Relaxed structures from a DFT study of an O vacancy holding one H in amorphous Ga-Zn oxide (Ga:Zn = 1:2)

They can include metastable forms and reference structures, such as a clean host or a free molecule. Learned potentials proposed many of the starting structures, and made any amorphous part.

A periodic cell (Ga24HO83Zn48, charge +1), relaxed in r2SCAN:
156
Lattice="12.5407 0 0 0 12.5407 0 0 0 12.5407" pbc="T T T"
Zn 11.213 7.214 0.021
O 11.833 0.628 0.103
Zn 2.137 11.05 0.088
O 6.988 11.479 0.062
Ga 7.276 7.702 0.199
O 6.814 3.082 0.419
O 0.365 10.31 0.407
Zn 0.994 3.917 0.543
O 8.878 1.216 0.587
Ga 5.59 10.443 0.614
Ga 10.144 4.683 0.941
O 9.603 6.445 0.863
O 1.914 5.605 1.037
Ga 11.685 11.553 1.036
O 4.508 1.434 1.054
O 10.009 10.863 1.079
Zn 2.635 1.052 1.216
Zn 7.069 4.807 1.263
Zn 8.398 11.891 1.3
Ga 3.207 6.918 1.359
O 11.872 4.48 1.556
O 12.169 7.376 1.697
Zn 0.698 8.925 1.71
Zn 12.085 1.702 1.753
O 1.393 2.444 1.892
O 7.379 7.912 2.049
O 2.557 8.428 2.107
Ga 8.893 2.05 2.217
O 8.891 3.924 2.162
O 2.434 11.885 2.187
O 4.727 6.692 2.391
O 5.296 10.013 2.372
Zn 5.408 2.096 2.608
Ga 0.201 5.864 2.558
Zn 9.223 7.314 2.656
O 12.234 12.3 2.669
O 4.106 3.605 2.771
Ga 5.746 8.26 2.864
O 10.537 1.705 2.961
O 7.289 1.717 3.076
O 6.611 4.827 3.137
Zn 4.078 11.324 3.113
Ga 2.313 3.373 3.234
O 7.958 11.396 3.239
Ga 4.852 5.139 3.467
O 0.579 9.741 3.503
O 1.481 4.95 3.584
O 9.993 8.822 3.566
Ga 1.221 11.487 3.583
O 5.092 0.321 3.861
Ga 8.215 4.515 3.947
Ga 6.953 0.165 4.031
Zn 2.377 8.911 3.971
O 9.227 5.978 4.089
Ga 11.195 0.426 4.196
Ga 9.061 10.218 4.215
O 12.246 6.662 4.32
Zn 11.76 8.577 4.269
O 2.872 10.746 4.562
O 5.402 8.362 4.671
O 2.499 2.455 4.831
O 10.297 11.432 4.927
O 4.095 5.447 5.065
O 0.402 12.39 5.076
Zn 1.342 5.971 5.239
Zn 4.121 1.238 5.279
Zn 10.682 6.021 5.331
O 8.188 3.445 5.44
O 2.229 7.766 5.538
O 10.677 1.356 5.738
Zn 4.198 7.255 5.676
O 8.085 9.605 5.692
Zn 6.195 9.703 5.748
O 7.365 0.588 5.772
O 5.133 2.785 5.842
Zn 1.282 1.348 5.922
Zn 3.469 3.866 5.994
Ga 6.861 2.384 6.207
Zn 10.032 3.062 6.207
O 11.413 4.421 6.161
O 12.211 9.173 6.176
Zn 11.912 11.077 6.227
Zn 9.35 0.117 6.283
Zn 3.354 11.124 6.392
O 2.994 0.504 6.704
O 1.83 4.845 6.829
Ga 1.354 8.671 6.929
O 5.358 10.976 6.864
O 9.955 6.856 6.982
Zn 8.647 8.309 6.989
O 0.57 2.225 7.448
Ga 0.183 3.993 7.369
O 4.133 7.103 7.572
Zn 11.274 8.168 7.633
O 2.256 10.084 7.602
H 6.903 7.889 7.74
Zn 6.861 12.132 7.715
O 8.742 12.102 7.939
O 6.791 1.879 8.044
O 11.486 11.612 7.997
O 9.461 3.355 8.073
O 0.522 7.542 8.144
Zn 2.812 5.946 8.168
Zn 9.996 5.249 8.27
Zn 12.106 0.849 8.432
Ga 2.852 0.929 8.519
O 9.753 9.172 8.492
Ga 5.566 7.431 8.648
Zn 4.908 10.599 8.763
Ga 9.931 11.038 8.84
O 11.889 4.66 8.945
O 3.559 2.562 8.982
Ga 8.277 2.449 9.054
O 1.291 0.269 9.288
Zn 1.936 10.941 9.345
O 3.752 12.003 9.308
Zn 5.463 2.567 9.43
Zn 0.32 6.211 9.535
O 6.648 11.213 9.576
O 5.82 6.011 9.713
O 5.075 8.908 9.665
O 2.21 5.423 9.847
O 9.215 6.136 9.776
O 11.462 1.603 10.094
Zn 9.607 7.93 10.09
O 7.285 3.52 10.257
Zn 2.618 3.57 10.391
Zn 7.575 5.45 10.371
O 8.53 1.31 10.523
Zn 11.507 3.469 10.511
Zn 6.773 9.615 10.642
O 9.844 11.366 10.627
O 2.001 9.678 10.798
O 5.505 1.264 10.946
Zn 7.096 12.527 10.922
Zn 0.664 1.146 11.111
Zn 0.308 8.957 11.167
Zn 4.023 12.535 11.18
Zn 10.3 0.587 11.292
O 0.893 3.216 11.327
O 0.23 6.9 11.322
O 10.967 8.699 11.29
Zn 3.842 8.927 11.263
Zn 4.945 5.722 11.415
O 8.266 8.637 11.437
O 4.224 3.909 11.552
Zn 1.957 6.182 11.645
Ga 8.273 2.65 11.856
O 9.895 3.68 11.926
O 2.253 0.397 11.965
Zn 9.68 9.991 11.954
O 3.643 7.102 12.07
O 4.062 10.814 12.2
Ga 5.173 2.53 12.295
O 6.814 5.965 12.306
O 5.817 8.806 12.319

A periodic cell (Ga24HO83Zn48, charge +1), relaxed in HSE06:
156
Lattice="12.5407 0 0 0 12.5407 0 0 0 12.5407" pbc="T T T"
Zn 11.224 7.214 0.039
O 11.836 0.611 0.102
Zn 2.126 11.058 0.059
O 6.981 11.484 0.072
Ga 7.261 7.718 0.197
O 6.822 3.087 0.418
O 0.366 10.303 0.417
O 8.872 1.221 0.602
Zn 1 3.919 0.56
Ga 5.583 10.45 0.615
O 9.621 6.435 0.887
O 4.508 1.46 1.047
Ga 10.146 4.676 0.96
O 1.956 5.585 1.006
Ga 11.681 11.542 1.036
O 10.005 10.868 1.064
Zn 2.642 1.051 1.216
Zn 7.077 4.81 1.258
Zn 8.395 11.89 1.308
Ga 3.211 6.914 1.351
O 11.873 4.485 1.568
O 12.209 7.368 1.694
Zn 0.723 8.925 1.72
Zn 12.092 1.674 1.757
O 1.394 2.443 1.901
O 7.362 7.921 2.044
O 2.571 8.415 2.114
Ga 8.898 2.053 2.226
O 8.897 3.921 2.181
O 2.429 11.897 2.197
O 4.726 6.693 2.387
O 5.287 10.018 2.368
Zn 5.413 2.095 2.603
Ga 0.175 5.859 2.579
Zn 9.196 7.314 2.67
O 12.223 12.285 2.668
O 4.104 3.605 2.785
Ga 5.732 8.266 2.861
O 10.541 1.693 2.959
O 7.296 1.718 3.08
O 6.606 4.827 3.13
Zn 4.075 11.336 3.118
Ga 2.312 3.38 3.232
O 7.955 11.404 3.257
Ga 4.851 5.142 3.456
O 0.586 9.741 3.507
O 1.486 4.962 3.569
O 9.989 8.826 3.558
Ga 1.217 11.487 3.579
O 5.096 0.331 3.865
Ga 6.952 0.177 4.037
Ga 8.196 4.514 3.953
Zn 2.385 8.92 3.974
O 9.198 5.978 4.102
Ga 11.188 0.419 4.197
Ga 9.058 10.215 4.216
O 12.226 6.652 4.323
Zn 11.758 8.577 4.258
O 2.869 10.753 4.56
O 5.389 8.365 4.665
O 2.498 2.465 4.828
O 10.296 11.425 4.921
O 4.106 5.444 5.056
O 0.398 12.397 5.062
Zn 1.337 5.974 5.23
Zn 4.121 1.253 5.283
Zn 10.663 6.002 5.33
O 8.173 3.449 5.444
O 2.229 7.764 5.535
O 10.651 1.347 5.727
Zn 4.2 7.243 5.678
O 8.09 9.583 5.684
O 7.354 0.597 5.777
Zn 6.205 9.681 5.756
Zn 1.285 1.351 5.914
O 5.133 2.783 5.875
Zn 3.471 3.872 5.981
Ga 6.86 2.388 6.222
Zn 10.024 3.054 6.211
O 11.407 4.407 6.155
O 12.216 9.173 6.17
Zn 11.911 11.077 6.218
Zn 9.337 0.102 6.273
Zn 3.356 11.125 6.391
O 2.992 0.505 6.702
O 1.817 4.845 6.82
Ga 1.353 8.67 6.919
O 5.36 10.96 6.865
O 9.961 6.85 6.982
Zn 8.654 8.301 6.997
O 0.556 2.225 7.432
Ga 0.175 3.99 7.362
O 4.133 7.093 7.572
Zn 11.284 8.156 7.615
O 2.252 10.08 7.591
H 6.886 7.896 7.729
Zn 6.864 12.122 7.721
O 8.741 12.047 7.916
O 11.488 11.614 7.987
O 6.802 1.887 8.056
O 9.449 3.354 8.075
O 0.537 7.534 8.133
Zn 2.783 5.957 8.152
Zn 9.992 5.246 8.276
Zn 12.111 0.849 8.437
Ga 2.849 0.924 8.515
O 9.772 9.159 8.491
Ga 5.556 7.428 8.648
Zn 4.912 10.602 8.762
Ga 9.944 11.024 8.828
O 11.895 4.66 8.94
O 3.553 2.547 8.987
Ga 8.275 2.464 9.072
O 1.294 0.274 9.288
Zn 1.934 10.942 9.328
O 3.746 12.002 9.302
Zn 5.458 2.553 9.424
Zn 0.327 6.209 9.537
O 6.638 11.226 9.585
O 5.831 6.019 9.71
O 5.075 8.907 9.659
O 2.216 5.43 9.843
O 9.213 6.141 9.772
O 11.468 1.607 10.096
Zn 9.599 7.934 10.099
O 7.299 3.523 10.276
Zn 2.628 3.58 10.392
Zn 7.578 5.452 10.378
O 8.534 1.316 10.532
Zn 11.529 3.468 10.514
Zn 6.762 9.62 10.642
O 9.864 11.359 10.607
O 1.99 9.698 10.799
O 5.503 1.269 10.948
Zn 7.093 12.535 10.935
Zn 0.667 1.153 11.116
Zn 0.304 8.955 11.18
Zn 4.021 12.536 11.174
Zn 10.309 0.578 11.278
O 0.901 3.222 11.337
O 0.24 6.911 11.317
O 10.961 8.686 11.305
Zn 3.838 8.94 11.259
Zn 4.952 5.732 11.41
O 8.254 8.644 11.438
O 4.243 3.913 11.539
Zn 1.967 6.191 11.639
Ga 8.287 2.65 11.869
O 9.9 3.68 11.947
Zn 9.681 9.993 11.941
O 2.256 0.401 11.965
O 3.651 7.117 12.068
O 4.062 10.82 12.2
Ga 5.186 2.54 12.289
O 6.818 5.981 12.311
O 5.815 8.822 12.317

A periodic cell (Ga24HO83Zn48, net moment 1 μB), relaxed in r2SCAN:
156
Lattice="12.5407 0 0 0 12.5407 0 0 0 12.5407" pbc="T T T"
O 11.8 0.623 0.071
Zn 11.216 7.148 0.096
Ga 7.215 7.732 0.225
Zn 2.143 11.093 0.159
O 6.803 3.063 0.429
O 0.376 10.317 0.394
O 8.932 1.326 0.616
Zn 0.973 3.921 0.598
Ga 5.569 10.483 0.567
O 9.598 6.401 0.918
O 4.553 1.394 1.039
O 10.005 10.835 1.03
Ga 11.671 11.552 1.007
Zn 8.427 11.995 1.004
Ga 10.161 4.639 1.071
O 1.881 5.622 1.082
Zn 2.668 1.086 1.221
Zn 7.079 4.774 1.263
Ga 3.174 6.936 1.394
Zn 12.068 1.697 1.741
O 11.896 4.494 1.658
Zn 0.686 8.948 1.717
O 12.164 7.397 1.75
O 1.404 2.442 1.916
O 7.361 7.976 2.054
O 2.537 8.454 2.134
O 8.868 3.834 2.187
O 2.435 11.894 2.175
O 5.305 10.056 2.327
Ga 8.847 1.89 2.38
O 4.715 6.71 2.373
Zn 5.442 2.038 2.619
Ga 0.212 5.888 2.622
O 12.211 12.304 2.635
Zn 9.169 7.346 2.694
O 4.134 3.6 2.773
Ga 5.72 8.3 2.869
O 8.495 12.149 2.938
O 10.595 1.8 3.021
O 6.645 4.951 3.139
Zn 4.089 11.326 3.14
Ga 2.337 3.391 3.244
O 7.234 1.834 3.301
Ga 4.87 5.154 3.452
O 0.523 9.756 3.506
O 1.502 4.964 3.632
O 9.852 8.929 3.591
Ga 1.198 11.497 3.56
Ga 9.076 10.552 3.83
O 5.13 0.282 3.884
Ga 8.232 4.494 3.922
O 9.307 5.934 4.026
Zn 2.316 8.907 4.005
Ga 7.02 0.028 4.124
Ga 11.19 0.473 4.21
Zn 11.65 8.611 4.245
O 12.246 6.704 4.354
O 2.826 10.747 4.537
O 5.373 8.341 4.655
O 7.419 10.728 4.673
O 2.523 2.451 4.828
O 10.33 11.454 4.898
O 0.389 12.421 5.045
O 4.101 5.443 5.051
Zn 4.158 1.22 5.281
Zn 1.332 5.968 5.294
Zn 10.705 5.951 5.328
O 8.2 3.549 5.5
O 2.224 7.757 5.564
Zn 4.208 7.25 5.69
O 10.658 1.352 5.799
Zn 6.417 9.531 5.755
O 7.331 0.67 5.886
Zn 1.3 1.351 5.888
O 5.096 2.77 5.942
Zn 3.472 3.874 5.99
O 11.513 4.348 6.112
O 12.182 9.169 6.145
Ga 6.866 2.459 6.217
Zn 10.038 3.082 6.214
Zn 11.883 11.072 6.183
Zn 9.311 0.122 6.276
Zn 3.377 11.063 6.359
O 2.983 0.455 6.677
H 7.47 8.547 6.666
O 1.851 4.825 6.87
Ga 1.31 8.658 6.932
O 5.312 10.773 6.854
O 9.993 6.713 6.989
Ga 0.21 3.948 7.399
O 0.623 2.173 7.478
Zn 11.191 8.154 7.53
Zn 6.856 11.799 7.502
O 4.165 7.059 7.58
O 2.221 10.076 7.582
Zn 8.393 7.665 7.719
O 8.693 11.806 7.794
O 11.448 11.583 7.962
O 6.805 2.203 8.099
O 9.544 3.339 8.107
O 0.451 7.554 8.135
Zn 2.901 5.871 8.217
Zn 10.033 5.207 8.292
Zn 12.05 0.819 8.407
Ga 2.694 0.867 8.474
O 9.775 9.055 8.571
Ga 5.568 7.355 8.727
Zn 4.824 10.548 8.753
Ga 9.927 10.919 8.796
O 3.381 2.502 8.978
O 11.897 4.652 8.97
Ga 8.287 2.595 9.139
Zn 5.254 2.31 9.166
O 1.198 0.173 9.31
Zn 1.899 10.873 9.344
O 3.7 12.001 9.28
O 8.842 6.405 9.372
Zn 0.354 6.225 9.502
O 6.594 11.176 9.511
O 5.014 8.87 9.684
O 5.622 5.864 9.76
O 2.199 5.401 9.873
O 11.469 1.627 10.064
Zn 9.665 7.89 10.216
Zn 7.447 5.56 10.398
O 8.513 1.317 10.522
Zn 2.59 3.544 10.451
O 7.631 3.687 10.461
Zn 11.529 3.479 10.588
Zn 6.747 9.589 10.597
O 9.849 11.337 10.573
Zn 7.056 0.016 10.762
O 1.977 9.607 10.778
O 5.459 1.305 10.854
Zn 3.981 0.005 11.14
Zn 0.64 1.128 11.114
Zn 10.299 0.575 11.191
Zn 0.302 8.905 11.201
O 0.183 6.835 11.331
Zn 3.805 8.912 11.275
O 0.873 3.207 11.385
O 10.965 8.657 11.39
Zn 4.862 5.679 11.516
O 8.238 8.623 11.457
O 4.125 3.884 11.673
Zn 1.922 6.155 11.675
Ga 8.372 2.696 11.928
Zn 9.648 9.984 11.918
O 2.243 0.427 11.973
O 10.042 3.703 12.002
O 3.59 7.104 12.105
O 4.026 10.834 12.172
Ga 5.188 2.52 12.272
O 6.768 5.994 12.336
O 5.777 8.827 12.304
O 6.956 11.489 12.458

A periodic cell (Ga24HO83Zn48, net moment 1 μB), relaxed in HSE06:
156
Lattice="12.5407 0 0 0 12.5407 0 0 0 12.5407" pbc="T T T"
O 11.804 0.609 0.071
Zn 11.222 7.155 0.108
Zn 2.133 11.095 0.138
Ga 7.206 7.745 0.218
O 6.814 3.075 0.419
O 0.373 10.308 0.407
O 8.927 1.334 0.624
Zn 0.98 3.92 0.613
Ga 5.57 10.489 0.569
O 9.614 6.393 0.936
O 4.555 1.414 1.042
O 10.003 10.843 1.012
Ga 11.67 11.543 1.006
Zn 8.43 12.002 1.02
Ga 10.165 4.635 1.083
O 1.908 5.607 1.058
Zn 2.675 1.08 1.222
Zn 7.084 4.784 1.255
Ga 3.173 6.929 1.389
Zn 12.074 1.671 1.746
O 11.898 4.496 1.667
O 12.197 7.387 1.744
Zn 0.704 8.947 1.732
O 1.407 2.439 1.923
O 7.345 7.974 2.046
O 2.546 8.437 2.145
O 8.875 3.838 2.203
O 2.43 11.897 2.18
O 5.299 10.054 2.323
Ga 8.849 1.904 2.379
O 4.713 6.704 2.366
Zn 5.445 2.034 2.627
Ga 0.196 5.883 2.634
O 12.204 12.29 2.634
Zn 9.145 7.345 2.706
O 4.13 3.598 2.787
Ga 5.706 8.298 2.858
O 10.593 1.78 3.014
O 8.482 12.123 2.951
O 6.638 4.94 3.129
Zn 4.087 11.332 3.142
Ga 2.334 3.393 3.244
O 7.244 1.821 3.296
Ga 4.867 5.154 3.443
O 0.528 9.755 3.512
O 1.506 4.972 3.618
O 9.846 8.93 3.591
Ga 1.196 11.496 3.557
Ga 9.066 10.544 3.848
O 5.135 0.285 3.891
Ga 8.214 4.495 3.927
O 9.275 5.938 4.043
Zn 2.322 8.915 4.009
Ga 7.022 0.028 4.133
Ga 11.182 0.462 4.208
Zn 11.648 8.616 4.247
O 12.231 6.696 4.351
O 2.825 10.753 4.538
O 5.364 8.334 4.642
O 7.426 10.735 4.706
O 2.521 2.456 4.824
O 10.334 11.442 4.894
O 4.11 5.44 5.043
O 0.386 12.427 5.032
Zn 4.16 1.228 5.289
Zn 10.692 5.937 5.324
Zn 1.33 5.973 5.283
O 8.186 3.546 5.497
O 2.224 7.757 5.564
Zn 4.212 7.239 5.693
Zn 6.404 9.52 5.747
O 10.634 1.339 5.783
O 7.322 0.676 5.893
Zn 1.302 1.351 5.884
O 5.098 2.77 5.956
Zn 3.474 3.875 5.973
O 11.501 4.336 6.106
O 12.192 9.172 6.146
Ga 6.863 2.461 6.231
Zn 10.03 3.068 6.214
Zn 11.886 11.076 6.181
Zn 9.299 0.1 6.263
Zn 3.375 11.064 6.362
H 7.455 8.5 6.643
O 2.981 0.457 6.68
O 1.838 4.826 6.86
Ga 1.314 8.657 6.93
O 5.311 10.763 6.858
O 10.016 6.709 6.989
Ga 0.2 3.948 7.389
O 0.61 2.178 7.462
Zn 11.208 8.15 7.527
Zn 6.86 11.791 7.503
O 4.163 7.051 7.582
O 2.22 10.072 7.58
Zn 8.417 7.658 7.699
O 8.697 11.777 7.782
O 11.452 11.591 7.958
O 6.806 2.22 8.109
O 9.536 3.337 8.104
O 0.469 7.555 8.136
Zn 2.877 5.874 8.202
Zn 10.032 5.202 8.291
Zn 12.06 0.825 8.415
Ga 2.701 0.866 8.475
O 9.793 9.056 8.561
Ga 5.548 7.357 8.737
Zn 4.83 10.552 8.754
Ga 9.938 10.917 8.785
O 3.382 2.495 8.983
O 11.901 4.652 8.964
Ga 8.288 2.599 9.145
Zn 5.256 2.322 9.183
O 1.206 0.185 9.311
Zn 1.898 10.88 9.335
O 3.698 12.001 9.279
O 8.846 6.406 9.363
Zn 0.358 6.221 9.505
O 6.59 11.186 9.515
O 5.001 8.873 9.687
O 5.622 5.864 9.756
O 2.204 5.407 9.872
O 11.471 1.63 10.068
Zn 9.642 7.909 10.206
Zn 7.445 5.563 10.384
O 8.513 1.324 10.527
Zn 2.6 3.554 10.453
O 7.658 3.695 10.466
Zn 11.545 3.477 10.594
Zn 6.733 9.59 10.592
O 9.862 11.333 10.556
Zn 7.054 0.02 10.776
O 1.963 9.639 10.791
O 5.458 1.31 10.863
Zn 3.98 0.005 11.139
Zn 0.642 1.134 11.119
Zn 10.304 0.569 11.18
Zn 0.294 8.907 11.208
O 0.193 6.852 11.325
Zn 3.795 8.927 11.278
O 0.881 3.212 11.393
O 10.954 8.642 11.391
Zn 4.866 5.688 11.513
O 8.227 8.632 11.454
O 4.144 3.885 11.666
Zn 1.929 6.168 11.67
Ga 8.384 2.701 11.931
Zn 9.655 9.986 11.905
O 2.246 0.428 11.975
O 10.05 3.704 12.017
O 3.594 7.116 12.107
O 4.03 10.84 12.18
Ga 5.198 2.526 12.276
O 6.774 6.01 12.332
O 5.779 8.842 12.303
O 6.953 11.498 12.474

A periodic cell (Ga24HO83Zn48, charge -1), relaxed in r2SCAN:
156
Lattice="12.5407 0 0 0 12.5407 0 0 0 12.5407" pbc="T T T"
O 11.814 0.597 0.085
Zn 11.209 7.121 0.055
Zn 2.143 11.049 0.115
Ga 7.235 7.712 0.229
O 0.384 10.285 0.421
O 6.782 3.028 0.469
Ga 5.567 10.455 0.541
O 8.941 1.318 0.617
Zn 0.941 3.943 0.611
O 9.602 6.405 0.948
O 4.496 1.438 1.025
O 2.032 5.509 1
O 10.003 10.81 1.034
Ga 11.676 11.522 1.016
Zn 8.443 11.984 1.002
Ga 10.119 4.629 1.056
Zn 2.627 1.066 1.208
Zn 7.058 4.744 1.304
Ga 3.195 6.904 1.362
Zn 12.061 1.68 1.744
O 11.854 4.489 1.67
O 12.162 7.345 1.743
Zn 0.68 8.899 1.732
O 1.38 2.437 1.918
O 7.363 8.001 2.059
O 8.855 3.823 2.211
O 2.516 8.381 2.158
O 2.408 11.884 2.174
O 5.243 10.033 2.293
Ga 8.852 1.853 2.396
O 4.737 6.719 2.359
Zn 5.413 2.072 2.591
Ga 0.036 5.871 2.737
Zn 9.155 7.356 2.71
O 12.183 12.273 2.655
O 4.103 3.627 2.769
Ga 5.717 8.312 2.873
O 8.58 12.268 2.934
O 10.614 1.823 3.035
Zn 4.075 11.329 3.128
Ga 2.305 3.423 3.226
O 6.628 4.936 3.182
O 7.203 1.857 3.284
Ga 4.85 5.176 3.45
O 0.52 9.724 3.524
O 1.418 4.978 3.622
O 9.839 8.968 3.567
Ga 1.183 11.473 3.567
O 5.092 0.313 3.846
Ga 9.06 10.597 3.796
Ga 8.231 4.488 3.941
Zn 2.322 8.88 4.019
Ga 6.994 0.072 4.078
O 9.286 5.95 4.063
Ga 11.174 0.478 4.221
Zn 11.609 8.639 4.272
O 12.16 6.713 4.434
O 2.824 10.729 4.533
O 7.326 10.764 4.458
O 5.383 8.355 4.665
O 2.495 2.479 4.816
O 10.285 11.469 4.927
O 3.995 5.486 5
O 0.372 12.407 5.058
Zn 4.141 1.255 5.248
Zn 1.344 5.981 5.299
O 8.202 3.533 5.513
Zn 10.594 6.014 5.465
O 2.2 7.768 5.619
Zn 4.226 7.267 5.718
Zn 6.513 9.543 5.717
O 10.645 1.372 5.804
O 7.301 0.667 5.861
Zn 1.3 1.345 5.88
O 5.089 2.81 5.896
Zn 3.458 3.902 5.985
Ga 6.846 2.459 6.219
O 11.478 4.41 6.164
H 7.966 8.901 6.199
O 12.093 9.176 6.173
Zn 11.838 11.09 6.213
Zn 9.272 0.168 6.275
Zn 10.041 3.103 6.263
Zn 3.396 11.041 6.353
O 2.999 0.448 6.65
O 5.343 10.746 6.832
O 1.865 4.854 6.885
Ga 1.223 8.666 6.951
O 9.795 6.74 7.125
O 0.597 2.187 7.442
Ga 0.226 3.973 7.402
Zn 6.84 11.803 7.532
O 4.369 6.933 7.568
Zn 8.124 7.894 7.553
Zn 11.066 8.165 7.566
O 2.182 10.077 7.557
O 8.675 11.917 7.841
O 11.423 11.599 7.996
O 6.779 2.195 8.092
O 9.533 3.333 8.149
Zn 3.045 5.87 8.248
O 0.336 7.616 8.183
Zn 12.062 0.838 8.411
Zn 10.022 5.213 8.409
Ga 2.749 0.852 8.457
Ga 5.893 7.357 8.594
O 9.659 9.106 8.582
Zn 4.841 10.481 8.736
Ga 9.882 10.962 8.824
O 3.4 2.496 8.967
O 11.945 4.629 8.98
Ga 8.261 2.569 9.148
O 3.72 11.959 9.249
O 1.227 0.191 9.278
Zn 5.285 2.405 9.258
Zn 1.898 10.877 9.325
Zn 0.353 6.23 9.504
O 6.603 11.139 9.519
O 5.049 8.799 9.622
O 2.212 5.399 9.829
O 5.842 5.952 9.78
O 9.357 6.05 10.001
O 11.481 1.623 10.084
Zn 9.636 7.881 10.149
Zn 2.573 3.538 10.431
O 8.512 1.29 10.526
O 7.504 3.605 10.473
Zn 7.604 5.525 10.471
Zn 6.752 9.495 10.537
Zn 11.503 3.492 10.585
O 9.837 11.346 10.607
O 1.983 9.618 10.767
Zn 7.063 12.514 10.773
O 5.462 1.267 10.864
Zn 0.647 1.134 11.109
Zn 3.985 12.517 11.117
Zn 10.301 0.584 11.221
Zn 0.317 8.879 11.175
Zn 3.837 8.877 11.194
O 0.236 6.825 11.348
O 0.872 3.208 11.393
Zn 4.932 5.71 11.435
O 10.989 8.646 11.362
O 4.209 3.881 11.517
O 8.252 8.606 11.454
Zn 1.977 6.113 11.651
Ga 8.335 2.664 11.934
Zn 9.672 9.946 11.913
O 2.239 0.394 11.952
O 10.01 3.655 12.016
O 3.629 7.106 12.072
O 4.03 10.808 12.139
Ga 5.182 2.518 12.251
O 5.803 8.81 12.281
O 6.786 5.967 12.396
O 6.935 11.522 12.506

A periodic cell (Ga24HO83Zn48, charge -1), relaxed in HSE06:
156
Lattice="12.5407 0 0 0 12.5407 0 0 0 12.5407" pbc="T T T"
O 11.817 0.581 0.085
Zn 11.217 7.127 0.069
Zn 2.133 11.051 0.088
Ga 7.225 7.726 0.225
O 0.383 10.277 0.433
O 6.791 3.037 0.467
Ga 5.567 10.46 0.546
O 8.936 1.323 0.625
Zn 0.949 3.946 0.624
O 4.497 1.459 1.032
O 2.076 5.488 0.967
O 9.619 6.396 0.968
O 10.003 10.818 1.016
Ga 11.675 11.513 1.016
Zn 8.445 11.991 1.015
Ga 10.12 4.623 1.07
Zn 2.633 1.061 1.21
Zn 7.063 4.752 1.299
Ga 3.198 6.898 1.355
Zn 12.068 1.655 1.748
O 11.855 4.492 1.677
O 12.198 7.332 1.736
Zn 0.698 8.897 1.744
O 1.381 2.436 1.923
O 7.348 8.001 2.053
O 8.861 3.822 2.226
O 2.526 8.365 2.164
O 2.405 11.89 2.184
O 5.239 10.033 2.293
Ga 8.854 1.858 2.398
O 4.736 6.715 2.356
Zn 5.414 2.07 2.603
Ga 0.018 5.867 2.749
Zn 9.132 7.356 2.722
O 12.178 12.261 2.654
O 4.098 3.627 2.785
Ga 5.705 8.31 2.867
O 8.573 12.256 2.946
O 10.613 1.806 3.028
Zn 4.074 11.337 3.132
Ga 2.3 3.424 3.226
O 6.62 4.927 3.175
O 7.211 1.848 3.283
Ga 4.847 5.176 3.443
O 0.525 9.725 3.527
O 1.419 4.984 3.606
O 9.834 8.975 3.561
Ga 1.181 11.473 3.565
Ga 9.053 10.595 3.81
O 5.096 0.318 3.855
Ga 8.214 4.486 3.945
Zn 2.327 8.888 4.02
Ga 6.996 0.078 4.09
O 9.256 5.949 4.072
Ga 11.167 0.47 4.219
Zn 11.606 8.645 4.27
O 12.143 6.707 4.43
O 2.822 10.734 4.533
O 7.33 10.776 4.482
O 5.377 8.347 4.656
O 2.492 2.482 4.813
O 10.29 11.461 4.922
O 4.002 5.484 4.995
O 0.369 12.413 5.045
Zn 4.142 1.262 5.259
Zn 1.34 5.983 5.287
O 8.187 3.534 5.514
Zn 10.58 5.997 5.458
O 2.196 7.766 5.615
Zn 4.228 7.257 5.721
Zn 6.499 9.54 5.712
O 10.621 1.363 5.788
O 7.292 0.677 5.872
Zn 1.302 1.345 5.88
O 5.09 2.811 5.908
Zn 3.457 3.901 5.965
Ga 6.841 2.466 6.237
O 11.466 4.399 6.159
H 7.973 8.886 6.175
O 12.098 9.177 6.17
Zn 11.84 11.093 6.21
Zn 9.261 0.149 6.263
Zn 10.031 3.091 6.266
Zn 3.391 11.043 6.356
O 2.998 0.451 6.655
O 5.341 10.745 6.837
O 1.852 4.852 6.875
Ga 1.221 8.663 6.945
O 9.808 6.736 7.117
O 0.579 2.19 7.426
Ga 0.214 3.972 7.393
Zn 8.136 7.878 7.535
Zn 6.837 11.811 7.541
O 4.359 6.934 7.572
Zn 11.073 8.162 7.559
O 2.175 10.072 7.551
O 8.678 11.873 7.818
O 11.427 11.602 7.991
O 6.774 2.208 8.106
O 9.521 3.331 8.15
Zn 3.022 5.866 8.225
O 0.346 7.612 8.176
Zn 12.073 0.839 8.42
Zn 10.02 5.21 8.406
Ga 2.763 0.851 8.461
Ga 5.88 7.352 8.595
O 9.676 9.099 8.583
Zn 4.852 10.482 8.736
Ga 9.892 10.951 8.811
O 3.405 2.489 8.973
O 11.948 4.629 8.973
Ga 8.257 2.573 9.155
O 3.719 11.954 9.249
O 1.239 0.202 9.279
Zn 5.29 2.443 9.294
Zn 1.898 10.882 9.312
Zn 0.358 6.226 9.504
O 6.6 11.153 9.524
O 5.049 8.799 9.625
O 2.219 5.404 9.827
O 5.843 5.947 9.772
O 9.345 6.059 9.983
O 11.486 1.623 10.088
Zn 9.626 7.886 10.156
Zn 2.58 3.545 10.431
O 8.514 1.296 10.531
O 7.508 3.602 10.48
Zn 7.602 5.521 10.47
Zn 6.746 9.499 10.533
Zn 11.518 3.489 10.587
O 9.845 11.343 10.588
O 1.973 9.645 10.775
Zn 7.059 12.521 10.789
O 5.463 1.269 10.876
Zn 0.65 1.14 11.116
Zn 3.986 12.516 11.115
Zn 10.307 0.576 11.208
Zn 0.314 8.879 11.184
Zn 3.837 8.891 11.195
O 0.247 6.839 11.341
O 0.88 3.213 11.4
Zn 4.937 5.716 11.428
O 10.983 8.638 11.371
O 4.237 3.873 11.494
O 8.243 8.614 11.455
Zn 1.987 6.129 11.64
Ga 8.344 2.666 11.939
Zn 9.676 9.95 11.899
O 2.243 0.396 11.955
O 10.009 3.66 12.027
O 3.636 7.118 12.072
O 4.035 10.812 12.145
Ga 5.194 2.519 12.258
O 5.805 8.825 12.282
O 6.79 5.982 12.396
O 6.933 11.526 12.521
